Relaxed structures from a DFT study of CH2F2 adsorbed on fluorinated monoclinic HfO2(-111), with 18.3 F per nm²

They can include metastable forms and reference structures, such as a clean host or a free molecule. Learned potentials proposed many of the starting structures, and made any amorphous part.

A slab (CF50H2Hf36O48), relaxed in r2SCAN+rVV10 with the first 48 atoms held:
137
Lattice="11.8704 0 0 -4.9449 11.0328 0 0 0 28" pbc="T T F"
F 9.338 1.95 5.002
F 3.736 5.632 5
F -1.868 9.308 5
F 6.496 1.331 5.55
F 0.893 5.012 5.549
F 7.156 8.689 5.55
F 2.478 2.905 5.79
F 8.741 6.584 5.793
F 3.136 10.257 5.793
F -0.059 2.375 5.91
F 6.208 6.051 5.912
F 0.603 9.726 5.913
F 7.902 3.656 6.112
F 2.297 7.333 6.113
F -3.308 11.009 6.113
F 10.588 0.273 6.436
F 4.982 3.952 6.436
F -0.624 7.63 6.437
O 4.238 0.622 6.831
Hf 9.644 2.478 6.787
O -1.368 4.301 6.831
Hf 4.039 6.155 6.787
O 4.898 7.978 6.832
Hf -1.566 9.832 6.787
Hf 6.326 0.195 7.047
Hf 0.721 3.875 7.045
Hf 6.986 7.552 7.046
Hf 3.796 2.488 7.232
Hf -1.809 6.166 7.234
Hf 4.457 9.844 7.234
F 8.348 0.873 7.5
F 2.743 4.551 7.499
F -2.862 8.229 7.502
Hf 0.484 0.349 7.714
Hf 6.749 4.027 7.713
Hf 1.143 7.705 7.713
F 1.806 2.053 7.871
O 5.873 2.157 7.941
F 8.072 5.729 7.873
O 0.267 5.835 7.941
F 2.467 9.407 7.875
O 6.533 9.512 7.942
O -0.677 2.062 8.205
O 5.588 5.74 8.205
O -0.017 9.419 8.206
O 8.494 3.226 8.455
O 2.889 6.904 8.455
O -2.716 10.583 8.455
O 3.812 2.918 9.166
O -1.794 6.59 9.185
O 4.474 10.264 9.17
O 6.601 0.2 9.471
O 0.99 3.889 9.481
O 7.271 7.56 9.498
O 0.213 0.245 9.817
O 6.477 3.931 9.814
O 0.869 7.606 9.818
Hf 5.503 1.971 10.084
Hf -0.109 5.657 10.11
Hf 6.165 9.327 10.094
O 4.207 0.42 10.25
Hf -0.293 2.313 10.29
O -1.396 4.098 10.282
Hf 5.977 5.992 10.299
O 4.871 7.776 10.268
Hf 0.369 9.668 10.294
O 9.629 1.682 10.521
Hf 8.526 3.463 10.508
O 4.03 5.364 10.537
Hf 2.926 7.149 10.513
O -1.578 9.04 10.538
Hf -2.677 10.829 10.508
Hf 8.344 0.13 10.71
Hf 2.74 3.81 10.707
Hf -2.852 7.479 10.746
O 1.753 1.857 10.973
O 8.034 5.52 10.991
O 2.423 9.207 10.983
O 7.238 1.898 11.323
O 1.644 5.585 11.338
O -3.959 9.253 11.358
O 4.429 2.855 11.629
O 5.093 10.227 11.632
O -1.179 6.535 11.691
O -0.276 2.533 12.346
O 0.412 9.948 12.34
O 6.016 6.247 12.351
O 2.655 0.08 12.589
O 8.891 3.677 12.605
O 3.3 7.405 12.612
O 2.371 3.613 12.837
F 0.171 0.046 12.949
F 6.423 3.729 12.93
O -3.242 7.277 12.896
F 0.818 7.434 12.928
O 3.027 10.986 12.851
Hf 1.488 1.764 13.076
Hf 7.754 5.421 13.076
Hf 2.148 9.126 13.077
F 5.494 1.231 13.317
F -0.081 4.861 13.304
F 6.13 8.599 13.312
Hf 4.437 3.276 13.569
Hf 5.091 10.647 13.58
Hf 7.524 1.916 13.747
Hf 1.945 5.575 13.743
Hf -1.134 6.968 13.655
Hf -3.687 9.26 13.705
O 4.042 5.155 13.917
O -1.604 8.857 13.853
O 9.603 1.484 13.98
Hf -1.405 3.296 14.017
Hf 4.863 6.989 14.043
Hf -0.754 10.674 14.019
F -2.322 5.421 14.32
F 3.243 1.82 14.381
F 3.892 9.188 14.382
F 0.341 2.139 14.687
F 6.627 5.802 14.698
F 0.974 9.453 14.68
F 8.299 3.397 14.918
F 2.785 7.026 14.926
F -2.894 10.721 14.887
F 5.763 2.88 15.016
F 0.344 6.453 14.967
F 6.369 10.285 15.042
F 7.345 0.762 15.238
F 1.859 4.381 15.223
F 7.883 8.18 15.224
F 4.499 0.125 15.817
F -1.093 3.826 15.82
F 5.195 7.501 15.83
F -1.721 7.338 15.966
H 8.579 6.393 16.81
C -2.237 6.545 17.035
H -1.622 5.648 17.075
F -2.091 7.284 18.134

A slab (CF50H2Hf36O48), relaxed in r2SCAN+rVV10 with the first 48 atoms held:
137
Lattice="11.8704 0 0 -4.9449 11.0328 0 0 0 28" pbc="T T F"
F 9.338 1.95 5.002
F 3.736 5.632 5
F -1.868 9.308 5
F 6.496 1.331 5.55
F 0.893 5.012 5.549
F 7.156 8.689 5.55
F 2.478 2.905 5.79
F 8.741 6.584 5.793
F 3.136 10.257 5.793
F -0.059 2.375 5.91
F 6.208 6.051 5.912
F 0.603 9.726 5.913
F 7.902 3.656 6.112
F 2.297 7.333 6.113
F -3.308 11.009 6.113
F 10.588 0.273 6.436
F 4.982 3.952 6.436
F -0.624 7.63 6.437
O 4.238 0.622 6.831
Hf 9.644 2.478 6.787
O -1.368 4.301 6.831
Hf 4.039 6.155 6.787
O 4.898 7.978 6.832
Hf -1.566 9.832 6.787
Hf 6.326 0.195 7.047
Hf 0.721 3.875 7.045
Hf 6.986 7.552 7.046
Hf 3.796 2.488 7.232
Hf -1.809 6.166 7.234
Hf 4.457 9.844 7.234
F 8.348 0.873 7.5
F 2.743 4.551 7.499
F -2.862 8.229 7.502
Hf 0.484 0.349 7.714
Hf 6.749 4.027 7.713
Hf 1.143 7.705 7.713
F 1.806 2.053 7.871
O 5.873 2.157 7.941
F 8.072 5.729 7.873
O 0.267 5.835 7.941
F 2.467 9.407 7.875
O 6.533 9.512 7.942
O -0.677 2.062 8.205
O 5.588 5.74 8.205
O -0.017 9.419 8.206
O 8.494 3.226 8.455
O 2.889 6.904 8.455
O -2.716 10.583 8.455
O 3.813 2.908 9.169
O -1.793 6.596 9.167
O 4.472 10.268 9.185
O 6.611 0.205 9.498
O 0.996 3.877 9.471
O 7.256 7.567 9.482
O 0.209 0.251 9.819
O 6.478 3.923 9.816
O 0.872 7.608 9.814
Hf 5.505 1.972 10.093
Hf -0.102 5.648 10.084
Hf 6.156 9.334 10.11
O -1.398 4.098 10.249
O 4.212 0.421 10.269
Hf -0.291 2.313 10.293
Hf 5.972 5.99 10.29
O 4.869 7.775 10.282
Hf 0.372 9.67 10.3
O 9.633 1.685 10.538
Hf 8.533 3.473 10.508
O 4.024 5.359 10.521
Hf 2.921 7.141 10.508
O -1.575 9.042 10.538
Hf -2.679 10.827 10.514
Hf 8.358 0.124 10.746
Hf 2.739 3.808 10.709
Hf -2.865 7.488 10.708
O 1.763 1.851 10.982
O 8.018 5.535 10.973
O 2.429 9.197 10.992
O 1.633 5.576 11.323
O -3.961 9.263 11.338
O 7.252 1.898 11.358
O 4.434 2.872 11.631
O -1.175 6.533 11.629
O 5.087 10.213 11.691
O -0.247 2.594 12.339
O 5.989 6.21 12.347
O 0.411 9.924 12.352
O 2.64 0.05 12.613
O 8.921 3.76 12.588
O 3.287 7.356 12.605
O -3.234 7.291 12.837
F 0.159 0.079 12.928
O 2.368 3.631 12.85
F 6.438 3.723 12.948
F 0.819 7.406 12.931
O 3.023 10.954 12.895
Hf 1.488 1.771 13.077
Hf 7.753 5.441 13.076
Hf 2.149 9.098 13.077
F 5.47 1.242 13.31
F -0.11 4.909 13.318
F 6.183 8.538 13.303
Hf 4.432 3.291 13.578
Hf -1.167 6.953 13.569
Hf 7.521 1.903 13.708
Hf 1.92 5.593 13.747
Hf -3.659 9.252 13.742
Hf 5.132 10.646 13.654
O 9.605 1.502 13.848
O -1.563 8.832 13.917
Hf -1.414 3.319 14.018
O 3.999 5.161 13.98
Hf 4.86 6.974 14.018
Hf -0.742 10.666 14.043
F 3.944 9.102 14.324
F 3.233 1.833 14.381
F -2.362 5.498 14.382
F 0.313 2.096 14.68
F 6.606 5.815 14.687
F 1.02 9.478 14.698
F 8.317 3.364 14.887
F 2.695 7.074 14.918
F -2.819 10.703 14.927
F 5.713 2.925 15.039
F 0.159 6.557 15.016
F 6.611 10.128 14.966
F 7.226 0.818 15.224
F 1.74 4.439 15.238
F 8.124 8.058 15.222
F 4.536 0.147 15.83
F -1.106 3.801 15.816
F 5.174 7.504 15.82
F 9.504 0.001 15.963
H 3.045 10.035 16.846
C 4.098 10.229 17.047
H 4.746 9.356 17.078
F 4.239 10.98 18.138

A slab (CF50H2Hf36O48), relaxed in r2SCAN+rVV10 with the first 48 atoms held:
137
Lattice="11.8704 0 0 -4.9449 11.0328 0 0 0 28" pbc="T T F"
F 9.338 1.95 5.002
F 3.736 5.632 5
F -1.868 9.308 5
F 6.496 1.331 5.55
F 0.893 5.012 5.549
F 7.156 8.689 5.55
F 2.478 2.905 5.79
F 8.741 6.584 5.793
F 3.136 10.257 5.793
F -0.059 2.375 5.91
F 6.208 6.051 5.912
F 0.603 9.726 5.913
F 7.902 3.656 6.112
F 2.297 7.333 6.113
F -3.308 11.009 6.113
F 10.588 0.273 6.436
F 4.982 3.952 6.436
F -0.624 7.63 6.437
O 4.238 0.622 6.831
Hf 9.644 2.478 6.787
O -1.368 4.301 6.831
Hf 4.039 6.155 6.787
O 4.898 7.978 6.832
Hf -1.566 9.832 6.787
Hf 6.326 0.195 7.047
Hf 0.721 3.875 7.045
Hf 6.986 7.552 7.046
Hf 3.796 2.488 7.232
Hf -1.809 6.166 7.234
Hf 4.457 9.844 7.234
F 8.348 0.873 7.5
F 2.743 4.551 7.499
F -2.862 8.229 7.502
Hf 0.484 0.349 7.714
Hf 6.749 4.027 7.713
Hf 1.143 7.705 7.713
F 1.806 2.053 7.871
O 5.873 2.157 7.941
F 8.072 5.729 7.873
O 0.267 5.835 7.941
F 2.467 9.407 7.875
O 6.533 9.512 7.942
O -0.677 2.062 8.205
O 5.588 5.74 8.205
O -0.017 9.419 8.206
O 8.494 3.226 8.455
O 2.889 6.904 8.455
O -2.716 10.583 8.455
O 3.812 2.908 9.169
O -1.793 6.596 9.167
O 4.472 10.268 9.185
O 6.611 0.205 9.498
O 0.995 3.877 9.471
O 7.256 7.566 9.482
O 0.209 0.251 9.819
O 6.478 3.923 9.816
O 0.871 7.608 9.814
Hf 5.504 1.972 10.093
Hf -0.102 5.648 10.085
Hf 6.156 9.334 10.111
O -1.398 4.098 10.249
O 4.211 0.421 10.268
Hf -0.292 2.313 10.293
Hf 5.972 5.99 10.29
O 4.869 7.775 10.283
Hf 0.372 9.67 10.3
O 9.632 1.685 10.539
Hf 8.533 3.473 10.508
O 4.024 5.359 10.521
Hf 2.921 7.141 10.508
O -1.575 9.042 10.538
Hf -2.679 10.826 10.514
Hf 8.359 0.123 10.746
Hf 2.739 3.807 10.709
Hf -2.865 7.488 10.708
O 1.763 1.851 10.982
O 8.018 5.535 10.974
O 2.428 9.197 10.991
O 1.633 5.576 11.323
O -3.961 9.263 11.338
O 7.252 1.898 11.358
O 4.433 2.872 11.631
O -1.176 6.533 11.63
O 5.087 10.212 11.691
O -0.248 2.593 12.339
O 5.989 6.21 12.346
O 0.411 9.925 12.352
O 2.64 0.051 12.612
O 8.92 3.757 12.589
O 3.286 7.355 12.605
O 2.367 3.631 12.85
O -3.234 7.291 12.838
F 0.158 0.079 12.929
F 6.437 3.724 12.948
F 0.817 7.407 12.93
O 3.023 10.955 12.895
Hf 1.487 1.771 13.077
Hf 7.753 5.441 13.076
Hf 2.149 9.098 13.076
F 5.47 1.245 13.312
F -0.111 4.909 13.318
F 6.184 8.538 13.304
Hf 4.431 3.291 13.579
Hf -1.168 6.954 13.569
Hf 7.523 1.905 13.703
Hf 1.919 5.593 13.747
Hf -3.66 9.252 13.743
Hf 5.131 10.645 13.655
O 9.606 1.502 13.852
O -1.564 8.832 13.917
Hf -1.414 3.319 14.019
O 3.998 5.161 13.979
Hf 4.86 6.974 14.017
Hf -0.742 10.667 14.043
F 3.943 9.099 14.321
F 3.231 1.833 14.382
F -2.362 5.497 14.381
F 0.313 2.098 14.68
F 6.606 5.816 14.687
F 1.021 9.48 14.698
F 8.316 3.366 14.887
F 2.694 7.074 14.918
F -2.82 10.704 14.926
F 5.707 2.931 15.042
F 0.158 6.558 15.016
F 6.609 10.13 14.968
F 7.223 0.825 15.223
F 1.74 4.439 15.237
F 8.124 8.059 15.223
F 4.534 0.146 15.83
F -1.106 3.802 15.817
F 5.173 7.504 15.82
F 4.545 11.019 15.965
H 2.979 10.09 16.832
C 4.04 10.226 17.039
H 4.644 9.32 17.061
F 4.217 10.956 18.139

A slab (CF50H2Hf36O48), relaxed in r2SCAN+rVV10 with the first 48 atoms held:
137
Lattice="11.8704 0 0 -4.9449 11.0328 0 0 0 28" pbc="T T F"
F 9.338 1.95 5.002
F 3.736 5.632 5
F -1.868 9.308 5
F 6.496 1.331 5.55
F 0.893 5.012 5.549
F 7.156 8.689 5.55
F 2.478 2.905 5.79
F 8.741 6.584 5.793
F 3.136 10.257 5.793
F -0.059 2.375 5.91
F 6.208 6.051 5.912
F 0.603 9.726 5.913
F 7.902 3.656 6.112
F 2.297 7.333 6.113
F -3.308 11.009 6.113
F 10.588 0.273 6.436
F 4.982 3.952 6.436
F -0.624 7.63 6.437
O 4.238 0.622 6.831
Hf 9.644 2.478 6.787
O -1.368 4.301 6.831
Hf 4.039 6.155 6.787
O 4.898 7.978 6.832
Hf -1.566 9.832 6.787
Hf 6.326 0.195 7.047
Hf 0.721 3.875 7.045
Hf 6.986 7.552 7.046
Hf 3.796 2.488 7.232
Hf -1.809 6.166 7.234
Hf 4.457 9.844 7.234
F 8.348 0.873 7.5
F 2.743 4.551 7.499
F -2.862 8.229 7.502
Hf 0.484 0.349 7.714
Hf 6.749 4.027 7.713
Hf 1.143 7.705 7.713
F 1.806 2.053 7.871
O 5.873 2.157 7.941
F 8.072 5.729 7.873
O 0.267 5.835 7.941
F 2.467 9.407 7.875
O 6.533 9.512 7.942
O -0.677 2.062 8.205
O 5.588 5.74 8.205
O -0.017 9.419 8.206
O 8.494 3.226 8.455
O 2.889 6.904 8.455
O -2.716 10.583 8.455
O 3.811 2.912 9.183
O -1.792 6.586 9.17
O 4.473 10.274 9.167
O 6.596 0.212 9.482
O 1.006 3.882 9.497
O 7.261 7.555 9.472
O 0.211 0.253 9.815
O 6.474 3.928 9.818
O 0.872 7.6 9.816
Hf 5.496 1.979 10.11
Hf -0.101 5.65 10.094
Hf 6.163 9.326 10.085
O 4.867 7.775 10.25
O 4.209 0.42 10.283
Hf -0.288 2.315 10.299
O -1.394 4.098 10.268
Hf 5.974 5.99 10.293
Hf 0.367 9.668 10.291
O 9.636 1.687 10.538
Hf 8.531 3.471 10.513
O 4.027 5.362 10.538
Hf 2.928 7.151 10.507
O -1.581 9.037 10.521
Hf -2.684 10.818 10.508
Hf 8.346 0.133 10.708
Hf 2.754 3.801 10.745
Hf -2.866 7.485 10.71
O 1.768 1.842 10.991
O 8.028 5.529 10.983
O 2.413 9.212 10.974
O 7.249 1.907 11.338
O -3.972 9.254 11.324
O 1.646 5.576 11.358
O -1.172 6.549 11.632
O 5.09 10.21 11.63
O 4.427 2.857 11.69
O 6.017 6.271 12.34
O 0.384 9.888 12.347
O -0.249 2.57 12.351
O 2.626 0 12.605
O 8.905 3.728 12.612
O 3.315 7.435 12.589
O 3.031 10.968 12.838
F 0.158 0.051 12.931
O 2.363 3.599 12.895
F 6.424 3.756 12.928
O -3.238 7.308 12.851
F 0.832 7.401 12.949
Hf 1.489 1.744 13.076
Hf 7.753 5.448 13.077
Hf 2.148 9.118 13.077
F 5.523 1.183 13.304
F -0.135 4.921 13.312
F 6.155 8.586 13.318
Hf -1.174 6.969 13.579
Hf 5.097 10.632 13.57
Hf 7.55 1.897 13.743
Hf 4.471 3.29 13.654
Hf 1.918 5.582 13.704
Hf -3.686 9.271 13.747
O 9.647 1.477 13.918
O 4.001 5.179 13.852
Hf -1.402 3.311 14.043
Hf 4.852 6.996 14.019
O -1.607 8.839 13.98
Hf -0.745 10.651 14.017
F 3.283 1.744 14.321
F -2.373 5.51 14.382
F 3.904 9.175 14.381
F 0.361 2.125 14.698
F 6.579 5.775 14.68
F 1.001 9.493 14.687
F 8.391 3.349 14.926
F 2.712 7.043 14.887
F -2.91 10.751 14.919
F 5.95 2.775 14.967
F 0.104 6.607 15.042
F 6.424 10.235 15.016
F 7.463 0.704 15.223
F 1.619 4.502 15.223
F 8.006 8.117 15.238
F 4.514 0.149 15.82
F -1.07 3.823 15.83
F 5.16 7.479 15.816
F 3.887 3.663 15.966
H 2.322 2.724 16.827
C 3.381 2.872 17.04
H 3.992 1.971 17.072
F 3.542 3.609 18.138
